Relaxed surfaces of CuCrO4 (Cmcm)

Miller indices refer to the conventional cell with roughly a = 5.4 Å, b = 9.0 Å, c = 5.9 Å. A slab's termination, or an adsorbate's site, needn't be the most stable one. Unless it was free, the lattice is the bulk crystal's, which may come from another functional.

A (010) slab with H2O added as an adsorbate (16 Cr, 16 Cu, 2 H and 65 O atoms), relaxed in r2SCAN+U with the first 36 atoms held:
99
Lattice="10.8324 0 0 0 11.7686 0 0 0 22.8359" pbc="T T F"
O 0.007 0.181 5.873
O 5.41 0.181 5.875
O 0.011 2.756 5.871
O 5.407 2.757 5.871
O 5.426 6.066 5.879
O 10.823 6.07 5.874
O 5.424 8.642 5.877
O 10.827 8.646 5.878
Cr 0.003 1.469 6.765
Cr 5.411 1.47 6.766
Cr 5.419 7.354 6.771
Cr 10.827 7.357 6.769
O 1.445 1.47 7.766
O 3.965 1.471 7.761
O 6.86 1.473 7.758
O 9.384 1.472 7.751
O 1.444 7.354 7.76
O 3.967 7.353 7.757
O 6.86 7.356 7.772
O 9.381 7.357 7.764
Cu 8.122 2.918 8.047
Cu 2.705 5.908 8.049
Cu 2.705 0.024 8.055
Cu 8.121 0.027 8.052
Cu 2.705 2.918 8.052
O 1.435 4.412 8.15
O 3.975 4.414 8.148
Cu 8.122 5.909 8.059
Cu 2.705 8.801 8.055
Cu 8.122 8.803 8.059
O 6.851 4.416 8.151
O 9.391 4.412 8.151
O 1.434 10.297 8.155
O 3.975 10.299 8.151
O 6.851 10.298 8.156
O 9.392 10.298 8.154
Cr 5.412 4.415 9.108
Cr 10.83 4.412 9.11
Cr 5.412 10.297 9.113
Cr 10.828 10.302 9.12
O 5.412 3.121 10.03
O 10.83 3.119 10.03
O 5.411 5.704 10.038
O 10.829 5.703 10.039
O 5.411 9.006 10.042
O 5.412 11.589 10.037
O 10.829 11.594 10.033
O 10.828 9.013 10.056
O 2.714 0.17 10.291
O 8.112 0.17 10.288
O 2.723 2.759 10.28
O 8.104 2.759 10.277
O 2.706 6.061 10.309
O 8.12 6.062 10.313
O 2.707 8.642 10.312
O 8.119 8.644 10.317
Cr 2.714 1.469 11.208
Cr 8.112 1.469 11.205
Cr 2.706 7.351 11.236
Cr 8.119 7.351 11.24
O 1.289 1.484 12.154
O 4.135 1.466 12.198
O 6.69 1.466 12.195
O 9.535 1.484 12.154
O 1.274 7.352 12.203
O 4.136 7.35 12.206
O 6.689 7.351 12.208
O 9.551 7.352 12.206
Cu 5.413 2.943 12.288
Cu 10.829 2.941 12.313
Cu 5.412 5.867 12.298
Cu 10.829 5.869 12.293
Cu 5.412 8.834 12.298
Cu 10.829 8.836 12.285
Cu 5.413 11.761 12.293
Cu 10.828 0.016 12.45
O 1.249 4.408 12.593
O 4.159 4.403 12.595
O 6.666 4.404 12.592
O 9.576 4.407 12.595
O 1.257 10.289 12.618
O 4.159 10.298 12.607
O 6.666 10.298 12.607
O 9.569 10.288 12.619
Cr 2.702 4.397 13.575
Cr 8.122 4.397 13.575
Cr 2.708 10.278 13.59
Cr 8.118 10.279 13.59
O 10.83 0.955 14.524
O 2.692 3.101 14.463
O 8.129 3.101 14.462
O 2.704 5.682 14.473
O 8.119 5.682 14.473
O 2.716 8.972 14.455
O 8.109 8.973 14.456
O 2.68 11.556 14.514
O 8.145 11.557 14.513
H 0.789 0.821 15.06
H 10.052 0.803 15.076

A (010) slab with NH3 added as an adsorbate (16 Cr, 16 Cu, 3 H, 1 N and 64 O atoms), relaxed in r2SCAN+U with the first 36 atoms held:
100
Lattice="10.8324 0 0 0 11.7686 0 0 0 22.8359" pbc="T T F"
O 0.007 0.181 5.873
O 5.41 0.181 5.875
O 0.011 2.756 5.871
O 5.407 2.757 5.871
O 5.426 6.066 5.879
O 10.823 6.07 5.874
O 5.424 8.642 5.877
O 10.827 8.646 5.878
Cr 0.003 1.469 6.765
Cr 5.411 1.47 6.766
Cr 5.419 7.354 6.771
Cr 10.827 7.357 6.769
O 1.445 1.47 7.766
O 3.965 1.471 7.761
O 6.86 1.473 7.758
O 9.384 1.472 7.751
O 1.444 7.354 7.76
O 3.967 7.353 7.757
O 6.86 7.356 7.772
O 9.381 7.357 7.764
Cu 8.122 2.918 8.047
Cu 2.705 5.908 8.049
Cu 2.705 0.024 8.055
Cu 8.121 0.027 8.052
Cu 2.705 2.918 8.052
O 1.435 4.412 8.15
O 3.975 4.414 8.148
Cu 8.122 5.909 8.059
Cu 2.705 8.801 8.055
Cu 8.122 8.803 8.059
O 6.851 4.416 8.151
O 9.391 4.412 8.151
O 1.434 10.297 8.155
O 3.975 10.299 8.151
O 6.851 10.298 8.156
O 9.392 10.298 8.154
Cr 5.412 4.417 9.106
Cr 10.83 4.4 9.12
Cr 5.412 10.301 9.113
Cr 10.828 10.294 9.108
O 5.412 3.125 10.032
O 10.83 3.102 10.014
O 5.411 5.712 10.03
O 5.411 9.014 10.046
O 10.828 8.999 10.03
O 5.412 11.596 10.034
O 10.829 11.588 10.034
O 10.829 5.68 10.07
O 2.721 0.196 10.289
O 8.105 0.197 10.285
O 2.696 2.783 10.31
O 8.13 2.784 10.307
O 2.714 6.07 10.308
O 8.112 6.071 10.311
O 2.696 8.651 10.303
O 8.13 8.652 10.307
Cr 2.705 1.483 11.224
Cr 8.121 1.483 11.221
Cr 2.705 7.362 11.231
Cr 8.121 7.362 11.234
O 1.287 1.441 12.188
O 9.538 1.441 12.186
O 4.135 1.493 12.202
O 6.691 1.494 12.2
O 1.275 7.345 12.199
O 9.551 7.345 12.202
O 4.135 7.381 12.198
O 6.689 7.381 12.201
Cu 10.829 11.747 12.229
Cu 5.413 0.02 12.296
Cu 5.413 2.972 12.277
Cu 5.412 5.9 12.276
Cu 10.829 5.854 12.296
Cu 10.829 8.819 12.276
Cu 5.412 8.864 12.297
Cu 10.829 2.901 12.636
O 4.161 4.439 12.57
O 6.663 4.439 12.57
O 1.25 10.284 12.555
O 4.157 10.327 12.608
O 6.668 10.327 12.607
O 9.576 10.284 12.556
O 1.261 4.417 12.669
O 9.565 4.417 12.67
Cr 2.74 4.462 13.596
Cr 8.085 4.462 13.596
Cr 2.684 10.319 13.56
Cr 8.14 10.32 13.56
O 2.759 5.778 14.45
O 8.066 5.777 14.45
O 2.629 11.619 14.446
O 8.196 11.62 14.445
O 2.767 3.195 14.53
O 8.057 3.195 14.529
O 2.684 9.038 14.462
O 8.14 9.039 14.462
N 10.828 2.232 14.722
H 0.824 1.676 14.912
H 10.002 1.671 14.911
H 10.825 2.986 15.399

A (010) slab (16 Cr, 16 Cu and 64 O atoms), relaxed in r2SCAN+U with the first 36 atoms held:
96
Lattice="10.8324 0 0 0 11.7686 0 0 0 22.8359" pbc="T T F"
O 0.007 0.181 5.873
O 5.41 0.181 5.875
O 0.011 2.756 5.871
O 5.407 2.757 5.871
O 5.426 6.066 5.879
O 10.823 6.07 5.874
O 5.424 8.642 5.877
O 10.827 8.646 5.878
Cr 0.003 1.469 6.765
Cr 5.411 1.47 6.766
Cr 5.419 7.354 6.771
Cr 10.827 7.357 6.769
O 1.445 1.47 7.766
O 3.965 1.471 7.761
O 6.86 1.473 7.758
O 9.384 1.472 7.751
O 1.444 7.354 7.76
O 3.967 7.353 7.757
O 6.86 7.356 7.772
O 9.381 7.357 7.764
Cu 8.122 2.918 8.047
Cu 2.705 5.908 8.049
Cu 2.705 0.024 8.055
Cu 8.121 0.027 8.052
Cu 2.705 2.918 8.052
O 1.435 4.412 8.15
O 3.975 4.414 8.148
Cu 8.122 5.909 8.059
Cu 2.705 8.801 8.055
Cu 8.122 8.803 8.059
O 6.851 4.416 8.151
O 9.391 4.412 8.151
O 1.434 10.297 8.155
O 3.975 10.299 8.151
O 6.851 10.298 8.156
O 9.392 10.298 8.154
Cr 5.412 4.414 9.108
Cr 10.83 4.412 9.109
Cr 5.412 10.299 9.112
Cr 10.828 10.298 9.114
O 5.412 3.121 10.032
O 10.83 3.119 10.033
O 5.411 5.705 10.034
O 10.829 5.704 10.034
O 5.411 9.007 10.038
O 10.828 9.007 10.039
O 5.412 11.592 10.036
O 10.829 11.592 10.036
O 2.704 0.181 10.308
O 8.121 0.181 10.304
O 2.705 2.762 10.308
O 8.122 2.763 10.305
O 2.705 6.065 10.305
O 8.12 6.065 10.308
O 2.704 8.646 10.305
O 8.121 8.647 10.31
Cr 2.704 1.472 11.234
Cr 8.121 1.472 11.231
Cr 2.704 7.355 11.232
Cr 8.121 7.355 11.236
O 1.274 1.471 12.201
O 4.135 1.472 12.2
O 6.691 1.472 12.198
O 9.551 1.471 12.199
O 1.274 7.354 12.199
O 4.134 7.355 12.199
O 6.69 7.355 12.202
O 9.551 7.355 12.202
Cu 5.413 2.952 12.292
Cu 10.829 2.951 12.292
Cu 5.412 5.875 12.293
Cu 10.829 5.873 12.294
Cu 5.412 8.836 12.295
Cu 10.829 8.836 12.295
Cu 5.413 11.759 12.293
Cu 10.829 11.759 12.293
O 1.249 4.412 12.582
O 4.16 4.413 12.582
O 6.665 4.414 12.582
O 9.577 4.412 12.582
O 1.248 10.298 12.584
O 4.161 10.298 12.583
O 6.664 10.298 12.583
O 9.577 10.297 12.584
Cr 2.705 4.413 13.566
Cr 8.121 4.412 13.566
Cr 2.705 10.297 13.567
Cr 8.12 10.298 13.567
O 2.705 3.123 14.456
O 8.12 3.122 14.455
O 2.705 5.702 14.457
O 8.12 5.701 14.458
O 2.704 9.007 14.456
O 8.12 9.008 14.457
O 2.704 11.585 14.459
O 8.121 11.587 14.459
